Relaxed surfaces of Sc3Sb2 (P4/nmm)

Miller indices refer to the conventional cell with roughly a = 4.2 Å, c = 13.7 Å. A slab's termination, or an adsorbate's site, needn't be the most stable one. Unless it was free, the lattice is the bulk crystal's, which may come from another functional.

A (111) slab (16 Sb and 24 Sc atoms, net moment 7.6 μB), relaxed in r2SCAN+rVV10:
40
Lattice="5.916 0 0 2.958 13.9936 0 0 0 25.5242" pbc="T T F"
Sb 1.479 1.869 7.396
Sc 4.437 2.363 7.734
Sb 4.437 5.106 8.016
Sc 1.479 4.848 8.364
Sc 2.944 13.438 8.359
Sc 5.93 13.438 8.359
Sb 7.395 7.761 8.568
Sc 4.437 7.827 8.974
Sb 4.437 10.946 9.231
Sc 7.395 10.47 9.35
Sb 4.437 1.227 10.383
Sc 1.479 1.673 10.415
Sc 4.437 4.275 10.943
Sb 1.479 4.393 11.145
Sc 2.963 12.747 11.299
Sc 5.911 12.747 11.299
Sc 7.395 7.282 11.551
Sb 4.437 7.091 11.695
Sc 4.437 9.871 12.143
Sb 7.395 10.271 12.289
Sb 1.479 0.596 13.235
Sc 4.437 0.996 13.382
Sb 4.437 3.776 13.829
Sc 1.479 3.585 13.973
Sc 2.953 12.114 14.225
Sc 5.921 12.114 14.225
Sb 1.479 6.474 14.38
Sc 4.437 6.592 14.582
Sc 7.395 9.194 15.109
Sb 4.437 9.641 15.141
Sc 1.479 0.398 16.175
Sb 7.395 13.915 16.294
Sc 4.437 3.04 16.55
Sb 1.479 3.106 16.956
Sc 1.479 6.02 17.16
Sc 2.972 11.423 17.165
Sc 5.902 11.423 17.165
Sb 4.437 5.761 17.508
Sc 4.437 8.504 17.79
Sb 7.395 8.998 18.128

A (001) slab (4 Sb and 6 Sc atoms, net moment 0.9 μB), relaxed in r2SCAN+rVV10:
10
Lattice="4.1832 0 0 0 4.1832 0 0 0 25.8366" pbc="T T F"
Sb 0 2.092 7.329
Sc 2.092 0 7.736
Sc 0 2.092 10.21
Sb 2.092 0 10.705
Sc 0 0 12.918
Sc 2.092 2.092 12.918
Sb 0 2.092 15.131
Sc 2.092 0 15.627
Sc 0 2.092 18.101
Sb 2.092 0 18.507

A (211) slab (24 Sb and 36 Sc atoms, net moment 10.7 μB), relaxed in r2SCAN+rVV10:
60
Lattice="9.354 0 0 -3.7416 13.8048 0 0 0 26.2249" pbc="T T F"
Sb 6.648 8.516 7.705
Sc -2.748 11.275 7.749
Sc 8.241 0.329 8.06
Sb 0.013 11.995 8.228
Sb 6.655 2.776 8.567
Sc 6.866 5.816 8.583
Sc 1.834 0.454 8.849
Sb 0.225 6.019 9.045
Sc -0.068 8.944 8.987
Sc 2.759 11.644 9.347
Sc 4.798 0.657 9.581
Sc 0.006 3.244 9.607
Sb 2.807 8.854 9.555
Sb 5.563 12.251 10.214
Sb 2.842 2.92 10.361
Sc 2.759 6.069 10.355
Sc 5.613 9.131 10.47
Sc 7.451 0.77 10.848
Sb 5.597 6.283 11.049
Sc -0.936 11.931 11.088
Sc 5.629 3.489 11.318
Sb -0.976 9.165 11.648
Sc 0.949 0.892 11.709
Sc -0.871 6.251 11.898
Sb 1.853 12.511 12.018
Sb 8.416 3.205 12.4
Sc 1.879 9.429 12.366
Sc 3.772 1.011 12.54
Sb 1.854 6.562 12.975
Sc 4.646 12.216 13.066
Sc 1.901 3.744 13.159
Sb 4.693 9.397 13.25
Sc 6.517 1.144 13.685
Sb -1.868 12.755 13.824
Sc 4.669 6.531 13.859
Sb 4.695 3.449 14.207
Sc -1.936 9.708 14.326
Sc -0.014 1.263 14.516
Sb -1.83 6.795 14.577
Sc 0.919 12.471 14.906
Sc 7.484 4.028 15.137
Sb 0.95 9.677 15.176
Sc 2.839 1.385 15.376
Sc 0.934 6.829 15.755
Sc 3.789 9.891 15.87
Sb 3.706 13.04 15.864
Sb 0.985 3.709 16.011
Sc 5.491 1.498 16.644
Sc -2.812 12.716 16.618
Sb 3.741 7.105 16.67
Sc 3.789 4.316 16.878
Sc 6.615 7.016 17.237
Sb 6.323 9.941 17.18
Sc 8.456 1.701 17.376
Sc -0.318 10.144 17.642
Sb -0.108 13.184 17.658
Sb 6.535 3.965 17.997
Sc 2.049 1.826 18.165
Sc -0.058 4.685 18.475
Sb -0.101 7.444 18.519

A (113) slab (20 Sb and 30 Sc atoms, net moment 8.7 μB), relaxed in r2SCAN+rVV10:
50
Lattice="5.916 0 0 2.958 16.3039 0 0 0 28.297" pbc="T T F"
Sb 1.479 6.141 7.392
Sc 4.437 6.301 7.894
Sc 7.395 8.467 9.022
Sb 4.437 8.968 9.131
Sb 4.437 14.149 9.103
Sc 2.939 11.566 9.176
Sc 5.935 11.566 9.176
Sc 7.395 14.484 9.571
Sb 4.437 4.395 9.879
Sc 1.479 4.847 10.023
Sb 4.437 0.582 10.853
Sc 1.479 0.225 11.01
Sc 4.437 6.854 11.441
Sb 1.479 7.249 11.718
Sc 2.965 9.891 11.679
Sc 5.909 9.891 11.679
Sb 7.395 12.524 11.691
Sc 4.437 12.912 11.893
Sb 1.479 2.859 12.28
Sc 4.437 3.008 12.427
Sc 7.395 15.095 13.361
Sb 4.437 15.211 13.502
Sc 1.479 5.198 13.895
Sb 4.437 5.58 14.147
Sc 2.964 8.254 14.148
Sc 5.91 8.254 14.148
Sb 4.437 10.928 14.15
Sc 7.395 11.31 14.402
Sb 4.437 1.297 14.795
Sc 1.479 1.413 14.936
Sc 4.437 13.5 15.87
Sb 7.395 13.649 16.017
Sc 4.437 3.596 16.404
Sb 1.479 3.984 16.606
Sc 2.965 6.617 16.618
Sc 5.909 6.617 16.618
Sb 7.395 9.259 16.579
Sc 4.437 9.654 16.856
Sc 7.395 16.283 17.287
Sb 4.437 15.926 17.444
Sc 7.395 11.661 18.274
Sb 4.437 12.113 18.418
Sc 1.479 2.024 18.726
Sc 2.939 4.942 19.121
Sc 5.935 4.942 19.121
Sb 4.437 2.36 19.194
Sb 4.437 7.54 19.166
Sc 1.479 8.041 19.275
Sc 4.437 10.207 20.403
Sb 7.395 10.367 20.905

A (212) slab (24 Sb and 36 Sc atoms, net moment 13.6 μB), relaxed in r2SCAN+rVV10:
60
Lattice="9.354 0 0 1.8708 14.18 0 0 0 27.0258" pbc="T T F"
Sc 3.129 11.93 7.82
Sb 2.954 9.205 8.068
Sb 5.761 12.806 8.183
Sc 1.838 0.852 8.425
Sc 3.127 6.65 9.296
Sc 5.576 9.818 9.338
Sc 4.696 1.205 9.403
Sc 8.345 12.528 9.476
Sb 2.874 3.571 9.59
Sb 5.841 6.932 9.732
Sb 8.444 9.801 9.89
Sb 1.824 13.286 9.971
Sc 7.497 1.48 10.297
Sc 5.605 4.27 10.652
Sc 1.91 10.22 10.724
Sc 4.679 13.076 11.012
Sc 8.357 7.158 11.058
Sc 0.987 1.749 11.179
Sb 8.425 4.095 11.512
Sb 1.849 7.465 11.667
Sb 4.648 10.407 11.929
Sb 7.469 13.802 11.888
Sc 3.746 1.981 12.136
Sc 1.897 4.728 12.297
Sc 4.729 7.543 12.523
Sc 7.498 10.768 12.609
Sc 10.3 13.612 12.836
Sc 6.552 2.222 13.101
Sb 4.674 4.6 13.427
Sb 10.324 10.859 13.446
Sb 1.874 0.09 13.599
Sb 7.448 8.011 13.58
Sc 9.349 2.467 13.925
Sc 7.473 5.257 14.19
Sc 10.275 8.102 14.417
Sc 3.69 11.327 14.503
Sc 6.522 14.141 14.729
Sc 2.802 2.708 14.89
Sb 0.949 5.067 15.138
Sb 3.771 8.462 15.097
Sb 6.57 11.404 15.359
Sb 7.476 0.595 15.514
Sc 5.561 2.94 15.847
Sc 3.739 5.794 16.014
Sc 9.415 11.712 15.968
Sc 6.509 8.649 16.302
Sc 0.943 0.42 16.374
Sc 8.404 3.209 16.729
Sb 6.595 5.583 17.055
Sb 9.328 9.068 17.136
Sb 2.578 11.938 17.294
Sb 3.674 1.118 17.435
Sc 1.852 3.485 17.623
Sc 9.428 6.342 17.55
Sc 2.843 9.052 17.688
Sc 5.292 12.219 17.73
Sc 4.71 3.838 18.601
Sb 2.658 6.064 18.843
Sb 5.464 9.665 18.958
Sc 5.289 6.939 19.206

A (110) slab (16 Sb and 24 Sc atoms, net moment 3.3 μB), relaxed in r2SCAN+rVV10:
40
Lattice="5.916 0 0 0 13.6774 0 0 0 26.7319" pbc="T T F"
Sc 0 0 7.717
Sb 4.427 2.287 8.828
Sb 1.484 5.488 8.78
Sb 4.432 8.19 8.78
Sb 1.489 11.39 8.828
Sc 1.437 2.722 9.067
Sc 4.479 10.955 9.067
Sc 4.445 5.337 9.191
Sc 1.471 8.341 9.191
Sc 2.958 0 10.057
Sc 0 0 10.521
Sc 4.438 2.66 11.846
Sc 1.481 5.303 11.808
Sc 4.435 8.374 11.808
Sc 1.478 11.017 11.846
Sb 1.484 2.216 11.913
Sb 4.432 11.461 11.913
Sb 4.438 5.468 12
Sb 1.478 8.21 12
Sc 2.958 0 13.249
Sc 0 0 13.483
Sb 1.48 5.468 14.732
Sb 4.436 8.21 14.732
Sb 4.442 2.216 14.819
Sb 1.474 11.461 14.819
Sc 1.48 2.66 14.886
Sc 4.439 5.303 14.924
Sc 1.477 8.374 14.924
Sc 4.436 11.017 14.886
Sc 2.958 0 16.211
Sc 0 0 16.675
Sc 1.487 5.337 17.541
Sc 4.429 8.341 17.541
Sc 4.395 2.722 17.665
Sc 1.521 10.955 17.665
Sb 1.469 2.287 17.904
Sb 4.447 11.39 17.904
Sb 4.442 5.488 17.952
Sb 1.474 8.19 17.952
Sc 2.958 0 19.015

A (110) slab (16 Sb and 24 Sc atoms, net moment 7.6 μB), relaxed in r2SCAN+rVV10 with the first 20 atoms held:
40
Lattice="5.916 0 0 0 13.6774 0 0 0 25.253" pbc="T T F"
Sc 0 0 10.408
Sc 2.958 0 10.408
Sb 4.437 2.224 11.887
Sc 1.479 2.668 11.887
Sc 4.437 5.309 11.887
Sb 1.479 5.468 11.887
Sb 4.437 8.209 11.887
Sc 1.479 8.368 11.887
Sc 4.437 11.01 11.887
Sb 1.479 11.453 11.887
Sc 0 0 13.366
Sc 2.958 0 13.366
Sb 1.479 2.224 14.845
Sc 4.437 2.668 14.845
Sc 1.479 5.309 14.845
Sb 4.437 5.468 14.845
Sb 1.479 8.209 14.845
Sc 4.437 8.368 14.845
Sc 1.479 11.01 14.845
Sb 4.437 11.453 14.845
Sc 0 0 7.489
Sc 2.958 0 7.489
Sb 1.479 2.259 8.815
Sb 4.437 5.46 8.791
Sb 1.479 8.217 8.791
Sb 4.437 11.419 8.815
Sc 4.437 2.669 8.999
Sc 1.479 11.008 8.999
Sc 1.479 5.347 9.093
Sc 4.437 8.33 9.093
Sc 0 0 16.464
Sc 2.958 0 16.464
Sc 4.437 5.279 17.63
Sc 1.479 8.399 17.63
Sc 1.479 2.775 17.661
Sc 4.437 10.903 17.661
Sb 4.437 2.219 17.863
Sb 1.479 5.511 17.942
Sb 4.437 8.166 17.942
Sb 1.479 11.458 17.863

A (212) slab (24 Sb and 36 Sc atoms, net moment 7.1 μB), relaxed in r2SCAN+rVV10:
60
Lattice="9.354 0 0 1.8708 14.18 0 0 0 25.6319" pbc="T T F"
Sc 8.218 0.537 7.825
Sc 2.835 12.089 7.923
Sc 9.689 9.145 7.952
Sb 6.675 2.966 8.133
Sb 9.486 6.42 8.092
Sb 3.047 9.326 8.287
Sb 5.646 12.742 8.387
Sc 1.832 0.88 8.667
Sc 9.302 3.764 9.003
Sc 4.801 1.169 9.399
Sc 2.764 6.621 9.389
Sc 8.411 12.567 9.527
Sc 5.555 9.861 9.561
Sb 2.825 3.522 9.821
Sb 5.627 6.977 9.879
Sb 8.389 9.887 10.298
Sb 1.845 13.286 10.321
Sc 7.478 1.439 10.617
Sc 5.642 4.257 10.61
Sc 8.436 7.019 10.832
Sc 1.93 10.284 11.05
Sc 4.684 13.085 11.225
Sc 0.97 1.715 11.457
Sb 8.399 4.084 11.791
Sb 1.842 7.493 11.914
Sb 7.472 13.781 12.084
Sb 4.647 10.431 12.169
Sc 3.779 1.954 12.257
Sc 1.889 4.739 12.482
Sc 4.698 7.552 12.661
Sc 7.462 10.824 12.971
Sc 10.271 13.637 13.15
Sc 6.51 2.242 13.375
Sb 4.688 4.594 13.548
Sb 7.513 7.944 13.463
Sb 10.318 10.883 13.718
Sb 1.891 0.111 13.841
Sc 9.319 2.481 14.174
Sc 7.476 5.291 14.407
Sc 10.23 8.092 14.582
Sc 3.724 11.356 14.8
Sc 2.811 2.757 15.015
Sc 6.518 14.119 15.022
Sb 0.962 5.09 15.311
Sb 3.771 8.489 15.334
Sb 7.464 0.674 15.811
Sb 6.533 11.399 15.753
Sc 3.749 5.809 16.105
Sc 6.605 8.515 16.07
Sc 5.489 3.027 16.233
Sc 9.396 11.754 16.243
Sc 0.987 0.431 16.629
Sc 8.458 3.316 16.965
Sb 6.515 5.634 17.245
Sb 9.114 9.05 17.345
Sb 3.614 1.23 17.499
Sb 2.675 11.956 17.539
Sc 9.325 6.287 17.709
Sc 2.471 9.231 17.68
Sc 2.071 3.659 17.807

A (210) slab (24 Sb and 36 Sc atoms, net moment 9.2 μB), relaxed in r2SCAN+rVV10:
60
Lattice="9.354 0 0 0 13.6774 0 0 0 25.1894" pbc="T T F"
Sb 1.989 5.596 7.284
Sb 1.999 11.379 7.403
Sc 6.351 13.638 7.544
Sc 1.969 2.876 7.64
Sc 2.177 8.401 7.821
Sc 0.049 13.573 8.169
Sb 4.716 2.274 8.282
Sb 4.905 8.179 8.293
Sc 4.63 5.326 8.649
Sc 4.641 10.935 8.619
Sc 2.905 13.638 9.066
Sb 7.498 5.455 9.185
Sb 7.491 11.438 9.245
Sc 7.455 2.648 9.354
Sc 7.425 8.329 9.631
Sc 0.95 5.317 10.101
Sb 0.922 2.166 10.185
Sc 0.97 11.025 10.192
Sb 0.91 8.219 10.326
Sc 5.605 13.667 10.303
Sc 3.736 2.647 11.124
Sc 8.42 13.656 11.132
Sc 3.798 8.369 11.165
Sb 3.704 5.456 11.303
Sb 3.732 11.478 11.272
Sc 1.887 -0.001 12.049
Sc 6.56 5.299 12.046
Sb 6.541 2.203 12.148
Sc 6.546 11.043 12.157
Sb 6.52 8.224 12.293
Sb 0.027 5.454 12.897
Sc 0.002 2.635 13.032
Sb 0.007 11.474 13.041
Sc 4.661 0.001 13.141
Sc 9.341 8.379 13.143
Sb 2.816 2.199 13.917
Sb 2.844 8.221 13.886
Sc 2.75 5.309 14.024
Sc 7.482 0.021 14.057
Sc 2.811 11.03 14.066
Sc 0.943 0.011 14.886
Sb 5.638 5.458 14.863
Sc 5.578 2.653 14.998
Sb 5.626 11.512 15.004
Sc 5.598 8.361 15.088
Sc 8.477 5.348 15.558
Sc 8.447 11.029 15.835
Sb 8.411 2.239 15.944
Sb 8.404 8.222 16.004
Sc 3.643 0.04 16.124
Sc 1.917 8.351 16.54
Sc 1.907 2.742 16.571
Sb 1.643 5.499 16.896
Sb 1.831 11.404 16.907
Sc 6.499 0.104 17.021
Sc 4.371 5.276 17.369
Sc 4.578 10.801 17.55
Sc 0.197 0.039 17.645
Sb 4.548 2.298 17.786
Sb 4.559 8.081 17.906

A (114) slab (20 Sb and 30 Sc atoms, net moment 9 μB), relaxed in r2SCAN+rVV10 with the first 28 atoms held:
50
Lattice="5.916 0 0 0 18.085 0 0 0 28.7664" pbc="T T F"
Sb 1.479 5.759 11.809
Sb 1.479 1.37 11.924
Sc 4.437 1.491 12.028
Sc 0 8.409 12.146
Sc 2.958 8.409 12.146
Sc 4.437 15.327 12.264
Sb 1.479 15.447 12.368
Sb 1.479 11.059 12.483
Sc 4.437 11.394 12.773
Sc 1.479 3.488 13.756
Sb 4.437 3.824 14.046
Sb 4.437 17.52 14.161
Sc 1.479 17.64 14.265
Sc 0 6.474 14.383
Sc 2.958 6.474 14.383
Sc 1.479 13.392 14.501
Sb 4.437 13.512 14.605
Sb 4.437 9.123 14.72
Sc 1.479 9.459 15.01
Sc 4.437 1.553 15.993
Sb 1.479 1.888 16.284
Sb 1.479 15.585 16.398
Sc 4.437 15.705 16.502
Sc 0 4.538 16.62
Sc 2.958 4.538 16.62
Sc 4.437 11.456 16.738
Sb 1.479 11.577 16.842
Sb 1.479 7.188 16.957
Sb 1.479 5.192 7.464
Sc 4.437 5.291 7.976
Sc 1.479 7.338 9.325
Sb 4.437 7.823 9.503
Sb 4.437 3.101 9.674
Sc 1.479 3.523 9.905
Sc 0.014 10.423 9.888
Sc 2.944 10.423 9.888
Sb 4.437 13.028 10.183
Sc 1.479 13.294 10.675
Sc 4.437 5.413 11.512
Sc 4.437 7.534 17.254
Sc 1.479 17.739 18.092
Sb 4.437 18.004 18.583
Sc 0.014 2.524 18.878
Sc 2.944 2.524 18.878
Sc 1.479 9.424 18.861
Sb 4.437 9.846 19.092
Sb 4.437 5.124 19.263
Sc 1.479 5.61 19.441
Sc 4.437 7.656 20.791
Sb 1.479 7.755 21.303

A (100) slab (12 Sb and 18 Sc atoms, net moment 4.1 μB), relaxed in r2SCAN+rVV10:
30
Lattice="4.1832 0 0 0 13.6774 0 0 0 25.3581" pbc="T T F"
Sc 2.092 13.553 7.24
Sb 0 5.523 7.316
Sb 0 11.361 7.421
Sc 0 2.701 7.48
Sc 0 8.316 7.878
Sc 2.092 5.295 9.423
Sc 0 13.629 9.443
Sb 2.092 2.161 9.458
Sc 2.092 11.036 9.503
Sb 2.092 8.21 9.73
Sb 0 5.442 11.548
Sc 0 2.628 11.583
Sc 2.092 13.669 11.612
Sb 0 11.468 11.66
Sc 0 8.372 11.8
Sc 2.092 5.305 13.558
Sc 0 0.009 13.746
Sb 2.092 2.21 13.698
Sb 2.092 8.235 13.81
Sc 2.092 11.05 13.775
Sb 0 5.467 15.628
Sc 2.092 0.048 15.915
Sc 0 2.642 15.855
Sc 0 8.382 15.935
Sb 0 11.516 15.9
Sc 2.092 5.361 17.48
Sb 2.092 2.317 17.937
Sc 2.092 10.977 17.878
Sb 2.092 8.154 18.042
Sc 0 0.124 18.118
